Relaxed surfaces of Ge2InTeGaSn (Pmma)

Miller indices refer to the conventional cell with roughly a = 4.3 Å, b = 4.4 Å, c = 18.5 Å. A slab's termination, or an adsorbate's site, needn't be the most stable one. Unless it was free, the lattice is the bulk crystal's, which may come from another functional.

A (010) slab (6 Ga, 12 Ge, 6 In, 6 Sn and 6 Te atoms), relaxed in r2SCAN+rVV10:
36
Lattice="4.2831 0 0 0 18.4253 0 0 0 27.5701" pbc="T T F"
Te 3.212 4.295 7.208
Sn 1.071 9.145 7.689
In 1.071 2.676 8.08
Ge 3.212 10.601 9.03
Ge 3.212 17.655 9.059
Ga 1.071 12.061 9.24
Ga 3.212 5.905 9.441
Ge 1.071 0.504 9.513
Ge 1.071 7.115 9.492
Te 1.071 14.436 11.393
In 3.212 16.366 11.399
Te 3.212 4.061 11.584
In 1.071 2.113 11.665
Sn 3.212 10.054 11.65
Sn 1.071 8.23 11.867
Ge 3.212 11.78 13.621
Ga 1.071 12.964 13.627
Ge 3.212 17.759 13.691
Ge 1.071 0.666 13.879
Ga 3.212 5.461 13.944
Ge 1.071 6.646 13.949
Sn 3.212 10.195 15.703
Sn 1.071 8.371 15.92
In 3.212 16.312 15.905
Te 1.071 14.364 15.986
In 1.071 2.059 16.171
Te 3.212 3.99 16.177
Ge 3.212 11.31 18.078
Ga 1.071 12.52 18.129
Ge 3.212 17.921 18.057
Ga 3.212 6.365 18.33
Ge 1.071 0.77 18.511
Ge 1.071 7.824 18.54
In 3.212 15.749 19.49
Sn 3.212 9.28 19.881
Te 1.071 14.13 20.362

A (010) slab (6 Ga, 12 Ge, 6 In, 6 Sn and 6 Te atoms), relaxed in r2SCAN+rVV10 with the first 12 atoms held:
36
Lattice="4.2831 0 0 0 18.4253 0 0 0 25.365" pbc="T T F"
Ge 1.071 0.68 11.58
Ga 3.212 5.64 11.58
Ge 1.071 6.834 11.58
Ge 3.212 11.591 11.58
Ga 1.071 12.785 11.58
Ge 3.212 17.745 11.58
In 1.071 2.06 13.785
Te 3.212 3.992 13.785
Sn 1.071 8.326 13.785
Sn 3.212 10.099 13.785
Te 1.071 14.433 13.785
In 3.212 16.365 13.785
Ge 1.071 7.293 6.869
Ge 3.212 11.132 6.869
Ge 1.071 0.613 7.224
Ge 3.212 17.812 7.224
Ga 3.212 6.247 7.517
Ga 1.071 12.178 7.517
In 1.071 2.141 9.383
Te 3.212 4.058 9.36
Sn 1.071 8.27 9.355
Sn 3.212 10.155 9.355
Te 1.071 14.367 9.36
In 3.212 16.285 9.383
Ga 3.212 5.808 15.94
Ga 1.071 12.617 15.94
Ge 1.071 0.647 16.066
Ge 1.071 7.027 16.061
Ge 3.212 11.398 16.061
Ge 3.212 17.779 16.066
In 1.071 2.721 17.629
In 3.212 15.704 17.629
Te 3.212 4.359 18.36
Te 1.071 14.067 18.36
Sn 1.071 8.153 18.487
Sn 3.212 10.272 18.487

A (012) slab (6 Ga, 12 Ge, 6 In, 6 Sn and 6 Te atoms), relaxed in r2SCAN+rVV10 with the first 12 atoms held:
36
Lattice="4.2831 0 0 0 20.4275 0 0 0 25.5074" pbc="T T F"
Sn 3.212 14.174 11.148
Ga 3.212 19.149 11.211
In 1.071 2.902 11.654
Ge 1.071 18.072 11.727
Te 3.212 1.159 12.489
Ge 3.212 6.326 12.46
Ge 1.071 5.099 13.047
Te 1.071 10.265 13.019
Ge 3.212 13.781 13.781
In 3.212 8.522 13.853
Ga 1.071 12.704 14.296
Sn 1.071 17.678 14.36
Sn 3.212 13.094 7.233
Ga 3.212 16.353 7.338
Ge 1.071 15.01 7.778
Ge 3.212 4.676 8.215
Te 3.212 19.642 8.487
In 1.071 1.078 8.593
Te 1.071 8.515 8.973
Ge 1.071 3.643 9.06
Ge 3.212 11.992 9.724
In 3.212 6.841 9.829
Ga 1.071 10.855 10.24
Sn 1.071 15.802 10.367
Sn 3.212 16.05 15.14
Ga 3.212 0.57 15.267
In 1.071 4.584 15.679
Ge 1.071 19.86 15.783
Ge 3.212 7.781 16.447
Te 3.212 2.91 16.534
In 3.212 10.347 16.914
Te 1.071 12.21 17.02
Ge 1.071 6.749 17.293
Ge 3.212 16.842 17.729
Ga 1.071 15.499 18.17
Sn 1.071 18.758 18.274

A (001) slab (4 Ga, 8 Ge, 4 In, 4 Sn and 4 Te atoms), relaxed in r2SCAN+rVV10 with the first 14 atoms held:
24
Lattice="6.1476 0 0 0.1794 6.145 0 0 0 32.7653" pbc="T T F"
Sn 0.836 2.304 11.504
Sn 3.999 5.377 11.504
Sn 2.328 0.768 13.277
Sn 5.491 3.841 13.277
Ge 3.91 2.304 14.769
Ge 0.925 5.377 14.769
Ga 5.402 0.768 15.963
Ga 2.417 3.841 15.963
Te 0.836 2.304 17.611
Te 3.999 5.377 17.611
In 2.328 0.768 19.543
In 5.491 3.841 19.543
Ge 3.91 2.304 20.923
Ge 0.925 5.377 20.923
Te 2.328 0.768 7.063
Ga 3.62 2.024 8.894
Ga 1.215 5.658 8.894
Ge 5.402 0.768 9.999
Ge 2.417 3.841 9.999
Ge 5.402 0.768 22.284
Ge 2.417 3.841 22.284
In 0.618 2.529 23.644
In 4.217 5.152 23.644
Te 5.491 3.841 25.688

A (112) slab (8 Ga, 16 Ge, 8 In, 8 Sn and 8 Te atoms), relaxed in r2SCAN+rVV10:
48
Lattice="6.1476 0 0 -0.1794 19.423 0 0 0 26.0466" pbc="T T F"
Sn 3.353 8.824 7.589
Te 3.732 14.07 8.04
Ge 2.222 18.749 8.017
In 4.369 17.003 8.135
Ge 5.069 6.838 8.338
Ga 4.207 4.632 9.033
Sn 1.375 7.32 9.046
Te 5.716 2.477 9.108
Ge 0.614 17.267 9.249
Ga 4.933 12.316 9.512
Ge 4.012 10.114 9.9
In 3.874 0.377 10.014
In 2.127 15.334 10.146
Ge 2.22 5.133 10.27
Sn 5.704 8.406 11.024
Te 0.892 12.87 11.011
Ge 5.329 18.043 11.195
Ga 0.759 3.474 11.291
Ga 2.529 10.713 11.789
Sn 4.006 6.281 11.932
Ge 3.827 16.192 12.002
Te 2.504 1.631 12.266
Ge 5.453 4.358 13.012
Ge 1.054 9.232 13.034
In 5.433 14.357 12.979
In 0.894 18.657 13.067
Te 4.003 11.959 13.78
Ge 2.5 16.821 14.044
Sn 2.5 7.31 14.115
Ga 3.978 2.877 14.258
Ga 5.748 10.117 14.756
Ge 0.998 14.971 14.852
Te 5.614 0.72 15.035
Sn 0.802 5.184 15.023
Ge 4.287 8.457 15.777
In 4.2 17.679 15.901
In 2.632 13.213 16.033
Ge 2.494 3.477 16.147
Ga 1.574 1.274 16.535
Ge 5.713 15.746 16.798
Te 0.791 11.114 16.939
Sn 5.131 6.271 17.001
Ga 2.3 8.958 17.013
Ge 1.438 6.753 17.708
In 1.958 16.01 17.911
Ge 4.105 14.265 18.03
Te 2.595 18.943 18.007
Sn 3.153 4.767 18.457

A (116) slab (10 Ga, 20 Ge, 10 In, 10 Sn and 10 Te atoms), relaxed in r2SCAN+rVV10:
60
Lattice="6.1476 0 0 -0.5382 26.0642 0 0 0 23.4043" pbc="T T F"
Ge 5.113 16.879 6.873
Ge 3.735 6.311 6.966
Ge 5.376 25.718 6.967
Te 3.875 10.652 7.137
Sn 5.75 4.522 7.309
Ge 3.282 15.207 7.327
Te 5.319 21.771 7.374
Sn 4.796 1.913 7.74
In 4.173 19.165 7.721
Ga 4.884 8.284 7.799
In 4.921 13.234 7.906
Ga 3.909 24.019 8.009
Ga 2.711 6.151 9.225
In 0.332 17.086 9.201
Te 0.947 8.45 9.323
Sn 0.53 25.898 9.343
Ge 1.052 4.343 9.548
Ge 2.097 15.105 9.509
Ge 2.031 23.715 9.534
Sn 2.636 2.214 9.57
In 2.342 10.976 9.557
Te 2.039 19.52 9.634
Ge 0.706 13.068 9.688
Ga 0.52 21.782 9.687
Ga 5.716 4.154 11.513
Te 4.112 6.379 11.584
In 3.697 15.04 11.611
Ge 5.161 21.636 11.643
Sn 5.704 0.09 11.741
Ge 3.935 10.918 11.706
Ge 5.376 12.959 11.699
Sn 3.607 23.787 11.663
Ge 4.151 2.242 11.761
In 5.614 8.837 11.793
Te 5.2 17.498 11.82
Ga 3.595 19.723 11.891
Ga 2.643 2.095 13.717
Ge 2.458 10.809 13.716
Te 1.124 4.357 13.771
In 0.822 12.901 13.847
Sn 0.527 21.663 13.835
Ge 1.133 0.162 13.87
Ge 1.066 8.772 13.895
Ge 2.111 19.534 13.856
Te 2.216 15.427 14.081
Sn 2.096 24.043 14.061
In 2.831 6.791 14.203
Ga 0.453 17.726 14.179
Ga 4.864 25.922 15.395
In 4.39 10.643 15.498
Ga 4.427 15.593 15.605
In 5.138 4.712 15.684
Sn 4.515 21.964 15.665
Te 3.992 2.106 16.031
Ge -0.118 8.67 16.077
Sn 3.561 19.355 16.095
Te 5.436 13.225 16.267
Ge 5.576 17.566 16.438
Ge 3.397 24.223 16.437
Ge 4.198 6.998 16.531

A (100) slab (6 Ga, 12 Ge, 6 In, 6 Sn and 6 Te atoms), relaxed in r2SCAN+rVV10:
36
Lattice="4.41 0 0 0 18.4253 0 0 0 25.0479" pbc="T T F"
Ge 0 11.834 6.816
Te 2.205 3.656 6.983
Ge 0 18.319 7.046
Sn 2.205 10.5 7.465
In 2.205 16.949 7.541
Ga 0 4.874 7.92
Sn 2.205 8.202 9.073
Ga 0 12.75 9.134
Te 2.205 14.479 9.171
Ge 0 0.629 9.427
Ge 0 6.769 9.433
In 2.205 2.07 9.475
Sn 2.205 10.004 11.318
Ge 0 11.51 11.257
In 2.205 16.303 11.399
Te 2.205 4.113 11.54
Ge 0 17.722 11.509
Ga 0 5.738 11.664
Ga 0 12.687 13.384
Ge 0 0.703 13.539
Te 2.205 14.312 13.508
In 2.205 2.122 13.649
Sn 2.205 8.422 13.729
Ge 0 6.915 13.791
Ge 0 11.656 15.615
In 2.205 16.355 15.573
Ge 0 17.796 15.621
Te 2.205 3.946 15.877
Ga 0 5.675 15.914
Sn 2.205 10.223 15.975
Ga 0 13.551 17.127
In 2.205 1.476 17.507
Sn 2.205 7.925 17.582
Ge 0 0.106 18.002
Te 2.205 14.769 18.065
Ge 0 6.591 18.232

A (013) slab (6 Ga, 12 Ge, 6 In, 6 Sn and 6 Te atoms), relaxed in r2SCAN+rVV10:
36
Lattice="4.2831 0 0 0 22.6831 0 0 0 22.6838" pbc="T T F"
In 1.071 22.025 6.398
Sn 1.071 14.67 6.812
Te 1.071 7.235 7.129
Ge 3.212 3.222 7.681
Ge 1.071 1.887 7.758
Ga 3.212 18.272 7.962
Ge 3.212 10.844 8.087
Ge 1.071 17.057 8.088
Ga 1.071 9.635 8.25
Te 3.212 20.901 8.3
In 3.212 5.804 8.36
Sn 3.212 13.45 8.356
In 1.071 2.259 10.423
Sn 1.071 17.227 10.77
Ge 3.212 5.715 10.991
Te 1.071 9.605 11
Ge 3.212 13.243 11.007
Ga 3.212 20.726 10.987
Te 3.212 0.683 11.684
Ge 1.071 4.574 11.692
Ga 1.071 12.245 11.697
Ge 1.071 19.728 11.676
Sn 3.212 15.744 11.914
In 3.212 8.03 12.261
In 1.071 4.485 14.324
Sn 1.071 19.522 14.328
Ga 3.212 0.654 14.434
Te 1.071 12.071 14.383
Ge 3.212 15.914 14.596
Ge 1.071 22.128 14.597
Ga 1.071 14.699 14.722
Ge 3.212 8.402 14.926
Ge 1.071 7.067 15.003
Te 3.212 3.054 15.555
Sn 3.212 18.302 15.872
In 3.212 10.947 16.286

A (102) slab (6 Ga, 12 Ge, 6 In, 6 Sn and 6 Te atoms), relaxed in r2SCAN+rVV10:
36
Lattice="4.41 0 0 0 20.3192 0 0 0 25.7866" pbc="T T F"
Sn 2.205 5.965 7.572
In 2.205 14.002 7.826
Ge 0 15.375 7.947
Te 2.205 10.919 8.157
Ga 0 9.305 8.333
Ge 0 6.949 8.829
Sn 2.205 3.633 9.329
Ge 0 2.184 9.52
Te 2.205 19.016 9.586
Ge 0 15.151 10.442
Ga 0 20.276 10.581
In 2.205 11.696 11.046
In 2.205 16.526 10.996
Ga 0 7.456 11.241
Ge 0 12.993 11.655
Te 2.205 8.955 11.967
Sn 2.205 4.159 12.183
Ge 0 5.543 12.773
Ge 0 0.331 13.013
Sn 2.205 1.715 13.604
Te 2.205 17.238 13.819
Ge 0 13.199 14.131
Ga 0 18.737 14.545
In 2.205 14.497 14.741
In 2.205 9.666 14.791
Ga 0 5.917 15.205
Ge 0 11.042 15.345
Te 2.205 7.177 16.201
Ge 0 3.689 16.267
Sn 2.205 2.241 16.457
Ge 0 19.244 16.958
Ga 0 16.888 17.454
Te 2.205 15.274 17.63
Ge 0 10.818 17.839
In 2.205 12.19 17.961
Sn 2.205 20.228 18.214

A (111) slab (8 Ga, 16 Ge, 8 In, 8 Sn and 8 Te atoms), relaxed in r2SCAN+rVV10:
48
Lattice="6.1476 0 0 2.9841 18.6797 0 0 0 26.2607" pbc="T T F"
Te 7.719 14.514 7.374
Sn 6.507 8.889 7.503
Ge 3.409 16.774 7.612
In 2.978 0.028 8.144
Ge 2.047 6.973 8.43
Ga 2.075 12.582 8.986
In 5.437 15.548 8.964
Sn 4.489 7.599 9.112
Ga 1.133 4.9 9.331
Ge 8.408 18.116 9.419
Ge 7.213 10.466 9.633
Te 2.617 2.741 9.841
Te 4.239 13.293 10.338
Ge 5.354 5.583 10.575
Ge 6.998 16.62 10.83
Sn 2.766 8.927 10.968
In 0.893 0.687 11.092
Ga 5.746 11.267 11.447
Ga 3.918 4.068 11.821
In 2.558 15.013 12.044
Sn 7.154 6.936 12.066
Ge 5.494 17.725 12.459
Ge 4.251 9.989 12.875
Te 5.612 2.337 13.038
Te 7.222 12.805 13.222
Ge 2.435 5.153 13.385
Ge 4.176 16.097 13.802
In 4.128 0.129 14.216
Sn 5.68 8.206 14.195
Ga 2.767 11.074 14.44
Ga 0.94 3.875 14.814
In 5.793 14.455 15.169
Sn 3.92 6.215 15.293
Ge 8.819 17.202 15.431
Ge 7.479 9.559 15.686
Te 2.447 1.849 15.923
Te 4.069 12.401 16.42
Ge 5.621 4.676 16.628
Ge 7.41 15.706 16.842
Ga 5.553 10.242 16.93
Sn 2.197 7.543 17.149
Ga 4.611 2.56 17.275
In 4.233 18.274 17.297
Ge 4.639 8.169 17.831
In 3.708 15.114 18.117
Ge 6.261 17.048 18.648
Sn 6.327 6.253 18.757
Te 5.114 0.628 18.887
